Relaxed structures from a DFT study of these cases:
- butylphosphonic acid adsorbed on bare C54-TiSi2(001)
- the reaction BuPO3H2 → O2P(OH)Bu* + H* (by O-H scission; BuPO3H2 = butylphosphonic acid) on bare C54-TiSi2(001)
- the reaction BuPO3H2 → C4H10O3P* + H* (by C-H scission; BuPO3H2 = butylphosphonic acid) on bare C54-TiSi2(001)

They can include metastable forms and reference structures, such as a clean host or a free molecule. Learned potentials proposed many of the starting structures, and made any amorphous part.

A slab (64 Si and 32 Ti atoms), relaxed in r2SCAN+rVV10 with the first 48 atoms held:
96
Lattice="12.5473 0 0 -1.763 12.492 0 0 0 30" pbc="T T F"
Si 4.962 0.254 6
Ti 2.242 0.781 6
Si 12.07 1.307 6
Si 9.447 1.816 6
Ti 6.727 2.342 6
Si 4.008 2.869 6
Si 1.384 3.377 6
Ti 11.212 3.904 6
Si 8.493 4.43 6
Si 5.869 4.939 6
Ti 3.15 5.465 6
Si 0.43 5.992 6
Si 10.354 6.5 6
Ti 7.634 7.027 6
Si 4.915 7.553 6
Si 2.292 8.062 6
Ti -0.428 8.588 6
Si 9.4 9.115 6
Si 6.776 9.623 6
Ti 4.057 10.15 6
Si 1.338 10.676 6
Si -1.286 11.184 6
Ti 8.542 11.711 6
Si 5.822 12.238 6
Ti 0 0 8.127
Si 9.828 0.527 8.127
Si 7.204 1.035 8.127
Ti 4.485 1.562 8.127
Si 1.765 2.088 8.127
Si 11.689 2.596 8.127
Ti 8.97 3.123 8.127
Si 6.25 3.65 8.127
Si 3.627 4.158 8.127
Ti 0.907 4.684 8.127
Si 10.735 5.211 8.127
Si 8.112 5.719 8.127
Ti 5.392 6.246 8.127
Si 2.673 6.773 8.127
Si 0.049 7.281 8.127
Ti 9.877 7.808 8.127
Si 7.158 8.334 8.127
Si 4.534 8.842 8.127
Ti 1.815 9.369 8.127
Si -0.905 9.896 8.127
Si 9.019 10.404 8.127
Ti 6.299 10.931 8.127
Si 3.58 11.457 8.127
Si 0.956 11.965 8.127
Ti 6.273 -0.001 10.246
Ti 2.697 3.123 10.246
Ti -0.882 6.246 10.246
Ti 8.089 9.369 10.245
Si 3.537 0.579 10.29
Si 0.905 1.071 10.261
Ti 10.758 1.562 10.348
Si 8.063 2.052 10.262
Si 5.434 2.543 10.291
Si -0.042 3.703 10.29
Si 9.875 4.195 10.262
Ti 7.181 4.684 10.347
Si 4.485 5.175 10.261
Si 1.855 5.666 10.291
Si 8.929 6.826 10.291
Si 6.299 7.316 10.262
Ti 3.603 7.807 10.348
Si 0.908 8.298 10.261
Si 10.824 8.788 10.29
Si 5.353 9.949 10.291
Si 2.722 10.441 10.261
Ti 0.026 10.93 10.348
Si 9.878 11.421 10.261
Si 7.247 11.913 10.29
Si 11.29 0.034 12.392
Ti 8.608 0.734 12.389
Ti 0.361 2.388 12.389
Si 10.224 3.089 12.393
Si 7.711 3.158 12.392
Ti 5.026 3.855 12.389
Ti 9.333 5.515 12.389
Si 6.649 6.21 12.392
Si 4.139 6.282 12.392
Ti 1.452 6.98 12.388
Ti 5.756 8.635 12.388
Si 3.071 9.334 12.391
Si 0.558 9.406 12.391
Ti 10.42 10.1 12.388
Ti 2.179 11.759 12.388
Si -0.507 12.456 12.39
Si 5.854 1.177 12.467
Si 3.116 1.942 12.465
Si 2.267 4.303 12.464
Si -0.457 5.067 12.465
Si 11.247 7.425 12.465
Si 8.504 8.193 12.467
Si 7.666 10.55 12.464
Si 4.938 11.311 12.464

A slab (4 C, 11 H, 3 O, 1 P, 64 Si and 32 Ti atoms), relaxed in r2SCAN+rVV10 with the first 48 atoms held:
115
Lattice="12.5473 0 0 -1.763 12.492 0 0 0 30" pbc="T T F"
Si 4.962 0.254 6
Ti 2.242 0.781 6
Si 12.07 1.307 6
Si 9.447 1.816 6
Ti 6.727 2.342 6
Si 4.008 2.869 6
Si 1.384 3.377 6
Ti 11.212 3.904 6
Si 8.493 4.43 6
Si 5.869 4.939 6
Ti 3.15 5.465 6
Si 0.43 5.992 6
Si 10.354 6.5 6
Ti 7.634 7.027 6
Si 4.915 7.553 6
Si 2.292 8.062 6
Ti -0.428 8.588 6
Si 9.4 9.115 6
Si 6.776 9.623 6
Ti 4.057 10.15 6
Si 1.338 10.676 6
Si -1.286 11.184 6
Ti 8.542 11.711 6
Si 5.822 12.238 6
Ti 0 0 8.127
Si 9.828 0.527 8.127
Si 7.204 1.035 8.127
Ti 4.485 1.562 8.127
Si 1.765 2.088 8.127
Si 11.689 2.596 8.127
Ti 8.97 3.123 8.127
Si 6.25 3.65 8.127
Si 3.627 4.158 8.127
Ti 0.907 4.684 8.127
Si 10.735 5.211 8.127
Si 8.112 5.719 8.127
Ti 5.392 6.246 8.127
Si 2.673 6.773 8.127
Si 0.049 7.281 8.127
Ti 9.877 7.808 8.127
Si 7.158 8.334 8.127
Si 4.534 8.842 8.127
Ti 1.814 9.369 8.127
Si -0.905 9.896 8.127
Si 9.019 10.404 8.127
Ti 6.299 10.93 8.127
Si 3.58 11.457 8.127
Si 0.956 11.965 8.127
Ti 2.683 3.122 10.248
Ti -0.878 6.253 10.242
Ti 8.094 9.364 10.242
Ti 6.266 0.002 10.26
Si 3.534 0.568 10.279
Si 0.906 1.057 10.253
Ti 10.75 1.56 10.331
Si 8.043 2.091 10.267
Si 5.416 2.59 10.302
Si -0.044 3.704 10.282
Si 9.886 4.2 10.274
Si 4.458 5.185 10.281
Si 1.858 5.676 10.282
Si 8.937 6.799 10.307
Si 6.33 7.278 10.265
Ti 3.609 7.817 10.296
Si 0.906 8.306 10.255
Si 10.827 8.8 10.285
Si 5.351 9.929 10.274
Si 2.733 10.428 10.26
Ti 0.034 10.93 10.33
Si 9.881 11.414 10.256
Si 7.248 11.909 10.274
Ti 7.179 4.676 10.459
Si 4.19 6.456 12.346
Si 11.275 0.048 12.369
Ti 8.584 0.724 12.353
Si 5.811 1.302 12.41
Si 3.095 1.842 12.421
Ti 0.339 2.367 12.371
Si 10.131 3.009 12.362
Si 2.148 4.332 12.421
Si -0.367 5.048 12.433
Ti 1.475 6.999 12.389
Si 11.305 7.507 12.435
Si 8.471 8.162 12.446
Ti 5.78 8.617 12.379
Si 3.095 9.276 12.377
Si 0.547 9.426 12.377
Ti 10.389 10.092 12.398
Si 5.005 11.214 12.404
Ti 2.212 11.748 12.386
Si -0.499 12.431 12.379
Ti 4.827 3.874 12.523
Ti 9.508 5.561 12.498
Si 6.74 6.217 12.535
Si 7.636 10.561 12.452
Si 7.621 3.099 12.587
O 7.497 3.543 14.286
O 5.245 4.395 14.471
O 8.844 5.589 14.491
P 7.096 5.046 14.565
H 4.612 5.079 14.733
H 9.409 5.048 15.062
C 6.892 5.26 16.374
H 6.28 6.16 16.507
H 6.274 4.411 16.674
H 8.744 6.214 16.946
H 8.771 4.455 17.06
C 8.149 5.343 17.23
C 7.815 5.423 18.717
H 7.178 6.297 18.892
H 7.222 4.548 19.003
H 9.654 6.393 19.333
H 9.699 4.634 19.443
C 9.063 5.51 19.585
H 8.809 5.569 20.644

A slab (4 C, 11 H, 3 O, 1 P, 64 Si and 32 Ti atoms), relaxed in r2SCAN+rVV10 with the first 48 atoms held:
115
Lattice="12.5473 0 0 -1.763 12.492 0 0 0 30" pbc="T T F"
Si 4.962 0.254 6
Ti 2.242 0.781 6
Si 12.07 1.307 6
Si 9.447 1.816 6
Ti 6.727 2.342 6
Si 4.008 2.869 6
Si 1.384 3.377 6
Ti 11.212 3.904 6
Si 8.493 4.43 6
Si 5.869 4.939 6
Ti 3.15 5.465 6
Si 0.43 5.992 6
Si 10.354 6.5 6
Ti 7.634 7.027 6
Si 4.915 7.553 6
Si 2.292 8.062 6
Ti -0.428 8.588 6
Si 9.4 9.115 6
Si 6.776 9.623 6
Ti 4.057 10.15 6
Si 1.338 10.676 6
Si -1.286 11.184 6
Ti 8.542 11.711 6
Si 5.822 12.238 6
Ti 0 0 8.127
Si 9.828 0.527 8.127
Si 7.204 1.035 8.127
Ti 4.485 1.562 8.127
Si 1.765 2.088 8.127
Si 11.689 2.596 8.127
Ti 8.97 3.123 8.127
Si 6.25 3.65 8.127
Si 3.627 4.158 8.127
Ti 0.907 4.684 8.127
Si 10.735 5.211 8.127
Si 8.112 5.719 8.127
Ti 5.392 6.246 8.127
Si 2.673 6.773 8.127
Si 0.049 7.281 8.127
Ti 9.877 7.808 8.127
Si 7.158 8.334 8.127
Si 4.534 8.842 8.127
Ti 1.814 9.369 8.127
Si -0.905 9.896 8.127
Si 9.019 10.404 8.127
Ti 6.299 10.93 8.127
Si 3.58 11.457 8.127
Si 0.956 11.965 8.127
Ti 6.268 0.002 10.244
Si 8.058 2.049 10.244
Ti 11.661 6.242 10.247
Si 6.293 7.335 10.242
Ti 8.098 9.373 10.241
Si 3.537 0.578 10.291
Si 0.913 1.06 10.257
Ti 10.759 1.556 10.336
Si 5.422 2.565 10.323
Ti 2.695 3.122 10.255
Si -0.043 3.702 10.288
Si 9.871 4.197 10.271
Ti 7.181 4.687 10.349
Si 4.472 5.181 10.292
Si 1.863 5.664 10.291
Si 8.937 6.817 10.311
Ti 3.6 7.817 10.312
Si 0.907 8.292 10.262
Si 10.832 8.79 10.286
Si 5.35 9.947 10.286
Si 2.73 10.43 10.264
Ti 0.03 10.925 10.349
Si 9.877 11.42 10.259
Si 7.247 11.915 10.284
Si 7.722 3.145 12.341
Si 6.699 6.26 12.334
Si 11.278 0.036 12.394
Ti 8.595 0.732 12.384
Ti 0.33 2.363 12.381
Si 10.238 3.054 12.386
Ti 9.356 5.502 12.44
Si 4.152 6.43 12.394
Ti 1.473 6.98 12.398
Ti 5.785 8.653 12.401
Si 3.1 9.29 12.392
Si 0.581 9.402 12.398
Ti 10.428 10.101 12.382
Si 7.67 10.578 12.449
Si 4.944 11.285 12.445
Ti 2.192 11.753 12.385
Si -0.512 12.444 12.392
Si 5.857 1.176 12.462
Si 3.075 1.909 12.481
Ti 4.977 3.885 12.512
Si 2.201 4.266 12.476
Si -0.414 5.062 12.458
Si 11.255 7.443 12.456
Si 8.521 8.214 12.468
O 5.276 4.003 14.488
H 8.601 6.091 14.65
H 9.837 4.774 14.815
H 3.839 6.174 14.776
H 7.549 3.885 15.206
C 9.083 5.376 15.341
H 2.977 3.048 15.355
O 3.959 5.827 15.697
P 4.585 4.39 15.762
C 8.026 4.488 15.983
O 3.464 3.357 16.148
H 9.625 5.99 16.063
H 6.649 6.144 16.12
H 8.504 3.783 16.673
C 6.964 5.292 16.734
C 5.726 4.455 17.125
H 6.003 3.432 17.394
H 7.397 5.72 17.641
H 5.194 4.89 17.974

A slab (4 C, 11 H, 3 O, 1 P, 64 Si and 32 Ti atoms), relaxed in r2SCAN+rVV10 with the first 48 atoms held:
115
Lattice="12.5473 0 0 -1.763 12.492 0 0 0 30" pbc="T T F"
Si 4.962 0.254 6
Ti 2.242 0.781 6
Si 12.07 1.307 6
Si 9.447 1.816 6
Ti 6.727 2.342 6
Si 4.008 2.869 6
Si 1.384 3.377 6
Ti 11.212 3.904 6
Si 8.493 4.43 6
Si 5.869 4.939 6
Ti 3.15 5.465 6
Si 0.43 5.992 6
Si 10.354 6.5 6
Ti 7.634 7.027 6
Si 4.915 7.553 6
Si 2.292 8.062 6
Ti -0.428 8.588 6
Si 9.4 9.115 6
Si 6.776 9.623 6
Ti 4.057 10.15 6
Si 1.338 10.676 6
Si -1.286 11.184 6
Ti 8.542 11.711 6
Si 5.822 12.238 6
Ti 0 0 8.127
Si 9.828 0.527 8.127
Si 7.204 1.035 8.127
Ti 4.485 1.562 8.127
Si 1.765 2.088 8.127
Si 11.689 2.596 8.127
Ti 8.97 3.123 8.127
Si 6.25 3.65 8.127
Si 3.627 4.158 8.127
Ti 0.907 4.684 8.127
Si 10.735 5.211 8.127
Si 8.112 5.719 8.127
Ti 5.392 6.246 8.127
Si 2.673 6.773 8.127
Si 0.049 7.281 8.127
Ti 9.877 7.808 8.127
Si 7.158 8.334 8.127
Si 4.534 8.842 8.127
Ti 1.814 9.369 8.127
Si -0.905 9.896 8.127
Si 9.019 10.404 8.127
Ti 6.299 10.93 8.127
Si 3.58 11.457 8.127
Si 0.956 11.965 8.127
Ti 6.28 0.004 10.246
Si 9.882 4.196 10.244
Ti -0.876 6.244 10.244
Ti 8.077 9.365 10.241
Si 9.881 11.403 10.242
Si 3.528 0.581 10.291
Si 0.922 1.061 10.295
Ti 10.758 1.559 10.349
Si 8.068 2.049 10.271
Si 5.436 2.542 10.289
Ti 2.696 3.124 10.255
Si -0.031 3.68 10.32
Ti 7.18 4.69 10.336
Si 4.479 5.187 10.258
Si 1.854 5.669 10.291
Si 8.929 6.824 10.285
Si 6.299 7.318 10.259
Ti 3.598 7.813 10.35
Si 0.898 8.31 10.264
Si 10.827 8.793 10.287
Si 5.344 9.949 10.285
Si 2.723 10.446 10.262
Ti 0.029 10.921 10.309
Si 7.241 11.921 10.309
Si 10.214 3.099 12.342
Si 9.483 12.481 12.334
Ti 8.585 0.743 12.441
Si 7.696 3.189 12.385
Ti 5.06 3.883 12.381
Ti 9.343 5.512 12.385
Si 6.662 6.211 12.394
Si 4.142 6.294 12.393
Ti 1.438 6.989 12.385
Si 11.228 7.45 12.444
Si 8.51 8.162 12.449
Ti 5.748 8.636 12.382
Si 3.05 9.338 12.398
Si 0.523 9.453 12.392
Ti 10.389 10.085 12.406
Ti 2.154 11.758 12.402
Si -0.519 12.298 12.401
Si 5.805 1.181 12.459
Si 3.186 1.983 12.476
Ti 0.417 2.361 12.511
Si 2.316 4.34 12.48
Si -0.46 5.064 12.462
Si 7.655 10.528 12.466
Si 4.919 11.295 12.456
O 0.117 2.236 14.485
H 9.337 0.155 14.647
H 1.561 0.071 14.776
H 8.105 1.476 14.81
H 10.393 2.36 15.202
C 8.857 0.872 15.336
H 2.407 3.209 15.351
O 1.441 0.42 15.698
P 0.81 1.855 15.76
C 9.916 1.758 15.979
H 11.293 0.102 16.112
H 8.312 0.261 16.059
O 1.926 2.894 16.144
C 10.978 0.952 16.728
H 9.44 2.463 16.67
C 12.214 1.789 17.122
H 11.937 2.811 17.392
H 10.544 0.521 17.633
H 0.198 1.353 17.971

A slab (4 C, 11 H, 3 O, 1 P, 64 Si and 32 Ti atoms), relaxed in r2SCAN+rVV10 with the first 48 atoms held:
115
Lattice="12.5473 0 0 -1.763 12.492 0 0 0 30" pbc="T T F"
Si 4.962 0.254 6
Ti 2.242 0.781 6
Si 12.07 1.307 6
Si 9.447 1.816 6
Ti 6.727 2.342 6
Si 4.008 2.869 6
Si 1.384 3.377 6
Ti 11.212 3.904 6
Si 8.493 4.43 6
Si 5.869 4.939 6
Ti 3.15 5.465 6
Si 0.43 5.992 6
Si 10.354 6.5 6
Ti 7.634 7.027 6
Si 4.915 7.553 6
Si 2.292 8.062 6
Ti -0.428 8.588 6
Si 9.4 9.115 6
Si 6.776 9.623 6
Ti 4.057 10.15 6
Si 1.338 10.676 6
Si -1.286 11.184 6
Ti 8.542 11.711 6
Si 5.822 12.238 6
Ti 0 0 8.127
Si 9.828 0.527 8.127
Si 7.204 1.035 8.127
Ti 4.485 1.562 8.127
Si 1.765 2.088 8.127
Si 11.689 2.596 8.127
Ti 8.97 3.123 8.127
Si 6.25 3.65 8.127
Si 3.627 4.158 8.127
Ti 0.907 4.684 8.127
Si 10.735 5.211 8.127
Si 8.112 5.719 8.127
Ti 5.392 6.246 8.127
Si 2.673 6.773 8.127
Si 0.049 7.281 8.127
Ti 9.877 7.808 8.127
Si 7.158 8.334 8.127
Si 4.534 8.842 8.127
Ti 1.814 9.369 8.127
Si -0.905 9.896 8.127
Si 9.019 10.404 8.127
Ti 6.299 10.93 8.127
Si 3.58 11.457 8.127
Si 0.956 11.965 8.127
Si 1.848 5.722 10.249
Ti 11.654 6.258 10.244
Ti 8.09 9.369 10.245
Si 3.55 0.523 10.251
Si 0.914 1.05 10.276
Ti 10.765 1.564 10.348
Si 8.047 2.078 10.273
Si 5.43 2.556 10.325
Ti 2.687 3.124 10.315
Si -0.037 3.708 10.301
Si 9.874 4.198 10.258
Ti 7.179 4.683 10.321
Si 4.481 5.167 10.284
Si 8.92 6.823 10.287
Si 6.309 7.3 10.266
Ti 3.61 7.802 10.321
Si 0.883 8.318 10.254
Si 10.824 8.802 10.283
Si 5.36 9.929 10.283
Si 2.747 10.413 10.26
Ti 0.022 10.926 10.318
Si 9.874 11.421 10.259
Si 7.245 11.916 10.294
Ti 4.525 12.48 10.252
Si 3.249 1.688 12.337
Si 2.031 4.531 12.345
Si 11.254 0.023 12.396
Ti 8.587 0.752 12.389
Ti 0.362 2.368 12.411
Si 10.251 3.089 12.387
Si 7.723 3.248 12.404
Ti 9.359 5.525 12.399
Si 6.698 6.165 12.395
Si 4.126 6.332 12.381
Ti 1.422 7.035 12.388
Si 11.25 7.469 12.448
Ti 5.777 8.611 12.397
Si 3.09 9.259 12.384
Si 0.556 9.477 12.373
Ti 10.398 10.096 12.394
Si 4.972 11.225 12.427
Ti 2.219 11.706 12.388
Si -0.523 12.384 12.393
Si 5.898 1.098 12.485
Ti 4.991 3.859 12.523
Si -0.502 5.114 12.489
Si 8.502 8.179 12.455
Si 7.662 10.551 12.472
O 4.85 3.721 14.528
H 1.059 1.75 14.586
H 0.002 3.221 14.735
H 5.932 1.309 14.775
H 2.391 3.825 15.073
C 0.684 2.539 15.263
O 5.818 1.66 15.706
H 7.126 4.324 15.736
P 5.336 3.143 15.821
C 1.852 3.305 15.87
H 3.087 1.54 15.999
H 0.084 2.018 16.014
O 6.516 4.006 16.421
H 1.474 4.08 16.545
C 2.816 2.396 16.628
C 4.091 3.125 17.094
H 3.879 4.158 17.38
H 2.314 1.978 17.505
H 4.545 2.632 17.957

A slab (4 C, 11 H, 3 O, 1 P, 64 Si and 32 Ti atoms), relaxed in r2SCAN+rVV10 with the first 48 atoms held:
115
Lattice="12.5473 0 0 -1.763 12.492 0 0 0 30" pbc="T T F"
Si 4.962 0.254 6
Ti 2.242 0.781 6
Si 12.07 1.307 6
Si 9.447 1.816 6
Ti 6.727 2.342 6
Si 4.008 2.869 6
Si 1.384 3.377 6
Ti 11.212 3.904 6
Si 8.493 4.43 6
Si 5.869 4.939 6
Ti 3.15 5.465 6
Si 0.43 5.992 6
Si 10.354 6.5 6
Ti 7.634 7.027 6
Si 4.915 7.553 6
Si 2.292 8.062 6
Ti -0.428 8.588 6
Si 9.4 9.115 6
Si 6.776 9.623 6
Ti 4.057 10.15 6
Si 1.338 10.676 6
Si -1.286 11.184 6
Ti 8.542 11.711 6
Si 5.822 12.238 6
Ti 0 0 8.127
Si 9.828 0.527 8.127
Si 7.204 1.035 8.127
Ti 4.485 1.562 8.127
Si 1.765 2.088 8.127
Si 11.689 2.596 8.127
Ti 8.97 3.123 8.127
Si 6.25 3.65 8.127
Si 3.627 4.158 8.127
Ti 0.907 4.684 8.127
Si 10.735 5.211 8.127
Si 8.112 5.719 8.127
Ti 5.392 6.246 8.127
Si 2.673 6.773 8.127
Si 0.049 7.281 8.127
Ti 9.877 7.808 8.127
Si 7.158 8.334 8.127
Si 4.534 8.842 8.127
Ti 1.814 9.369 8.127
Si -0.905 9.896 8.127
Si 9.019 10.404 8.127
Ti 6.299 10.93 8.127
Si 3.58 11.457 8.127
Si 0.956 11.965 8.127
Ti 2.695 3.126 10.244
Ti 11.663 6.237 10.243
Ti 8.097 9.374 10.243
Si 3.535 0.579 10.273
Si 0.906 1.074 10.258
Ti 10.752 1.561 10.332
Si 8.057 2.058 10.261
Si 5.433 2.556 10.28
Si -0.041 3.691 10.291
Si 9.882 4.183 10.256
Ti 7.178 4.675 10.303
Si 4.455 5.213 10.264
Si 1.852 5.693 10.319
Si 8.934 6.814 10.277
Si 6.322 7.305 10.272
Si 0.898 8.295 10.273
Si 10.821 8.793 10.278
Si 5.361 9.91 10.306
Si 2.741 10.406 10.265
Ti 0.029 10.934 10.319
Si 9.873 11.435 10.253
Si 7.248 11.924 10.283
Ti 4.516 12.489 10.255
Ti 3.602 7.816 10.46
Si 11.275 0.054 12.381
Ti 8.573 0.741 12.39
Si 5.796 1.234 12.427
Si 3.162 1.918 12.446
Ti 0.396 2.385 12.399
Si 10.238 3.066 12.381
Si 7.691 3.206 12.375
Ti 5.015 3.876 12.375
Si 2.333 4.31 12.449
Si -0.503 4.984 12.436
Ti 9.321 5.496 12.387
Si 6.64 6.077 12.355
Si 11.154 7.465 12.412
Si 8.613 8.148 12.405
Si 0.587 9.484 12.361
Ti 10.427 10.119 12.376
Si 7.682 10.638 12.425
Si 4.91 11.208 12.423
Ti 2.181 11.762 12.359
Si -0.503 12.423 12.365
Si 4.152 6.314 12.53
Ti 1.278 6.952 12.514
Ti 5.944 8.612 12.504
Si 3.077 9.36 12.575
O 3.156 8.898 14.27
O 1.941 6.846 14.493
O 5.487 8.195 14.481
P 3.738 7.454 14.551
H 1.879 5.913 14.744
H 5.51 9.003 15.015
C 3.854 7.159 16.351
H 3.303 6.242 16.573
H 4.905 6.98 16.586
H 2.256 8.509 16.869
H 3.843 9.239 16.942
C 3.29 8.321 17.171
C 3.356 8.048 18.669
H 2.791 7.138 18.893
H 4.393 7.843 18.956
H 1.77 9.414 19.234
H 3.383 10.122 19.301
C 2.812 9.21 19.489
H 2.86 9.001 20.559

A slab (4 C, 11 H, 3 O, 1 P, 64 Si and 32 Ti atoms), relaxed in r2SCAN+rVV10 with the first 48 atoms held:
115
Lattice="12.5473 0 0 -1.763 12.492 0 0 0 30" pbc="T T F"
Si 4.962 0.254 6
Ti 2.242 0.781 6
Si 12.07 1.307 6
Si 9.447 1.816 6
Ti 6.727 2.342 6
Si 4.008 2.869 6
Si 1.384 3.377 6
Ti 11.212 3.904 6
Si 8.493 4.43 6
Si 5.869 4.939 6
Ti 3.15 5.465 6
Si 0.43 5.992 6
Si 10.354 6.5 6
Ti 7.634 7.027 6
Si 4.915 7.553 6
Si 2.292 8.062 6
Ti -0.428 8.588 6
Si 9.4 9.115 6
Si 6.776 9.623 6
Ti 4.057 10.15 6
Si 1.338 10.676 6
Si -1.286 11.184 6
Ti 8.542 11.711 6
Si 5.822 12.238 6
Ti 0 0 8.127
Si 9.828 0.527 8.127
Si 7.204 1.035 8.127
Ti 4.485 1.562 8.127
Si 1.765 2.088 8.127
Si 11.689 2.596 8.127
Ti 8.97 3.123 8.127
Si 6.25 3.65 8.127
Si 3.627 4.158 8.127
Ti 0.907 4.684 8.127
Si 10.735 5.211 8.127
Si 8.112 5.719 8.127
Ti 5.392 6.246 8.127
Si 2.673 6.773 8.127
Si 0.049 7.281 8.127
Ti 9.877 7.808 8.127
Si 7.158 8.334 8.127
Si 4.534 8.842 8.127
Ti 1.814 9.369 8.127
Si -0.905 9.896 8.127
Si 9.019 10.404 8.127
Ti 6.299 10.93 8.127
Si 3.58 11.457 8.127
Si 0.956 11.965 8.127
Ti 6.281 -0.001 10.243
Ti 2.7 3.122 10.249
Si 9.886 4.197 10.248
Ti 8.084 9.367 10.244
Si 3.538 0.578 10.284
Si 0.902 1.091 10.265
Ti 10.753 1.563 10.346
Si 8.068 2.055 10.259
Si 5.433 2.541 10.285
Si -0.035 3.691 10.333
Ti 7.181 4.687 10.347
Si 4.484 5.186 10.259
Si 1.854 5.665 10.294
Ti -0.879 6.248 10.26
Si 8.932 6.826 10.289
Si 6.299 7.319 10.259
Ti 3.603 7.81 10.344
Si 0.905 8.301 10.265
Si 10.823 8.795 10.291
Si 5.35 9.944 10.287
Si 2.724 10.44 10.259
Ti 0.031 10.926 10.332
Si 9.894 11.41 10.254
Si 7.248 11.91 10.288
Si 11.24 0.008 12.35
Si -0.521 12.412 12.347
Ti 8.587 0.727 12.375
Si 10.194 3.087 12.351
Si 7.687 3.15 12.403
Ti 5.06 3.876 12.374
Ti 9.323 5.504 12.387
Si 6.642 6.213 12.392
Si 4.13 6.29 12.397
Ti 1.437 6.976 12.388
Si 11.201 7.484 12.447
Ti 5.757 8.638 12.387
Si 3.083 9.338 12.394
Si 0.573 9.423 12.396
Ti 10.416 10.111 12.416
Ti 2.172 11.761 12.382
Si 5.837 1.179 12.463
Si 3.193 1.95 12.455
Ti 0.402 2.37 12.51
Si 2.323 4.31 12.47
Si -0.509 5.122 12.517
Si 8.52 8.174 12.458
Si 7.662 10.536 12.468
Si 4.914 11.312 12.465
O 0.087 2.291 14.483
H 2.666 2.818 14.882
H 10.017 10.877 14.969
H 0.141 4.79 15.189
H -0.977 10.041 15.259
H -0.634 12.49 15.307
C 10.813 10.693 15.706
O 2.264 2.659 15.775
P 0.701 2.791 15.759
H 11.336 0.602 16.017
O 0.294 4.29 16.02
C -1.124 12.013 16.163
H 10.351 10.145 16.53
C 12.139 0.464 16.748
H -0.34 11.825 16.904
C 0.127 1.846 17.165
H 11.683 0.004 17.63
H 11.887 2.432 17.644
H 0.953 1.758 17.874

A slab (4 C, 11 H, 3 O, 1 P, 64 Si and 32 Ti atoms), relaxed in r2SCAN+rVV10 with the first 48 atoms held:
115
Lattice="12.5473 0 0 -1.763 12.492 0 0 0 30" pbc="T T F"
Si 4.962 0.254 6
Ti 2.242 0.781 6
Si 12.07 1.307 6
Si 9.447 1.816 6
Ti 6.727 2.342 6
Si 4.008 2.869 6
Si 1.384 3.377 6
Ti 11.212 3.904 6
Si 8.493 4.43 6
Si 5.869 4.939 6
Ti 3.15 5.465 6
Si 0.43 5.992 6
Si 10.354 6.5 6
Ti 7.634 7.027 6
Si 4.915 7.553 6
Si 2.292 8.062 6
Ti -0.428 8.588 6
Si 9.4 9.115 6
Si 6.776 9.623 6
Ti 4.057 10.15 6
Si 1.338 10.676 6
Si -1.286 11.184 6
Ti 8.542 11.711 6
Si 5.822 12.238 6
Ti 0 0 8.127
Si 9.828 0.527 8.127
Si 7.204 1.035 8.127
Ti 4.485 1.562 8.127
Si 1.765 2.088 8.127
Si 11.689 2.596 8.127
Ti 8.97 3.123 8.127
Si 6.25 3.65 8.127
Si 3.627 4.158 8.127
Ti 0.907 4.684 8.127
Si 10.735 5.211 8.127
Si 8.112 5.719 8.127
Ti 5.392 6.246 8.127
Si 2.673 6.773 8.127
Si 0.049 7.281 8.127
Ti 9.877 7.808 8.127
Si 7.158 8.334 8.127
Si 4.534 8.842 8.127
Ti 1.814 9.369 8.127
Si -0.905 9.896 8.127
Si 9.019 10.404 8.127
Ti 6.299 10.93 8.127
Si 3.58 11.457 8.127
Si 0.956 11.965 8.127
Ti 6.266 0 10.245
Si 8.083 2.005 10.203
Ti 11.663 6.251 10.248
Si 6.267 7.374 10.2
Ti 8.101 9.366 10.25
Si 3.547 0.557 10.272
Si 0.916 1.039 10.284
Ti 10.768 1.547 10.322
Si 5.41 2.568 10.348
Ti 2.682 3.122 10.322
Si -0.034 3.703 10.292
Si 9.881 4.18 10.284
Ti 7.176 4.686 10.342
Si 4.481 5.192 10.303
Si 1.832 5.729 10.253
Si 8.936 6.803 10.336
Ti 3.596 7.828 10.315
Si 0.88 8.322 10.266
Si 10.829 8.792 10.3
Si 5.348 9.947 10.284
Si 2.729 10.436 10.261
Ti 0.021 10.927 10.3
Si 9.87 11.428 10.272
Si 7.251 11.914 10.279
Si 7.741 3.111 12.237
Si 6.697 6.302 12.234
Si 2.274 4.574 12.336
Si 11.324 0.089 12.406
Ti 8.592 0.733 12.391
Ti 0.451 2.426 12.416
Si 10.291 2.997 12.382
Si 4.154 6.405 12.398
Ti 1.396 7.028 12.401
Ti 5.778 8.642 12.403
Si 3.07 9.297 12.378
Si 0.553 9.506 12.383
Ti 10.398 10.105 12.402
Si 7.638 10.609 12.422
Si 4.972 11.26 12.429
Ti 2.213 11.77 12.387
Si -0.433 12.36 12.39
Si 5.887 1.2 12.454
Si 3.069 1.826 12.535
Si -0.496 5.042 12.46
Ti 9.277 5.416 12.519
Si 11.142 7.391 12.48
Si 8.525 8.197 12.488
Ti 5.105 3.944 12.567
H 1.982 2.317 13.678
O 5.997 4.146 14.335
O 8.345 5.254 14.58
H 7.59 2.009 14.997
H 8.539 6.126 14.964
P 6.888 4.829 15.381
H 9.122 2.745 15.453
C 8.174 2.374 15.854
O 6.429 6.07 16.016
H 6.65 0.083 16.284
H 9.127 0.511 16.299
C 7.424 3.536 16.505
C 8.434 1.199 16.796
H 6.502 3.194 16.985
C 7.169 0.44 17.178
H 8.03 4.011 17.282
H 6.472 1.064 17.741
H 8.949 1.556 17.694
H 5.639 12.065 17.797
